Relaxed structures: WSeS on SnSe2

In the stack, the two sheets are strained by up to about 3% to share a cell.

The stack (S4Se10Sn3W4), relaxed in r2SCAN+rVV10:
21
Lattice="6.5458 0 0 3.2729 5.6689 0 0 0 23.7959" pbc="T T F"
Se 5.456 1.89 6.988
Se 8.727 3.78 6.988
Se 5.454 5.667 6.986
Sn 3.273 1.889 8.58
Sn 6.545 3.78 8.579
Sn 3.273 5.668 8.579
Se 4.361 0.003 10.172
Se 1.096 1.888 10.168
Se 4.362 3.777 10.173
S 3.582 2.058 13.573
S 6.851 2.061 13.583
S 5.222 4.897 13.576
S 8.495 4.891 13.579
W 0.311 0.17 15.095
W 3.584 0.17 15.094
W 1.947 3.003 15.095
W 5.217 3.006 15.095
Se 3.583 2.059 16.783
Se 6.855 2.06 16.784
Se 5.22 4.894 16.783
Se 8.493 4.894 16.784
